Relaxed surfaces of UO5Na4 (I4/m)

Miller indices refer to the conventional cell with roughly a = 7.5 Å, c = 4.6 Å. A slab's termination, or an adsorbate's site, needn't be the most stable one. Unless it was free, the lattice is the bulk crystal's, which may come from another functional.

A (110) slab (12 Na, 15 O and 3 U atoms), relaxed in r2SCAN+rVV10:
30
Lattice="4.6244 0 0 2.3122 5.2475 0 0 0 30.0979" pbc="T T F"
Na 4.624 1.383 7.809
O 2.312 0.996 8.04
Na 2.312 3.134 8.817
O 4.624 3.444 8.87
O 4.624 0.012 9.754
U 4.624 5.245 9.771
O 2.312 1.784 10.752
Na 4.624 2.078 10.96
O 4.624 4.309 11.571
Na 2.312 4.14 11.888
Na 2.312 1.1 12.948
O 4.624 0.937 13.256
Na 4.624 3.155 13.934
O 2.312 3.459 14.111
U 0 0 15.049
O 2.312 0 15.049
O 4.624 1.788 15.987
Na 2.312 2.093 16.164
O 2.312 4.31 16.842
Na 4.624 4.147 17.15
Na 4.624 1.108 18.21
O 2.312 0.938 18.527
Na 2.312 3.169 19.138
O 4.624 3.464 19.346
U 2.312 0.003 20.326
O 2.312 5.235 20.343
O 2.312 1.803 21.228
Na 4.624 2.114 21.28
O 4.624 4.251 22.057
Na 2.312 3.865 22.288
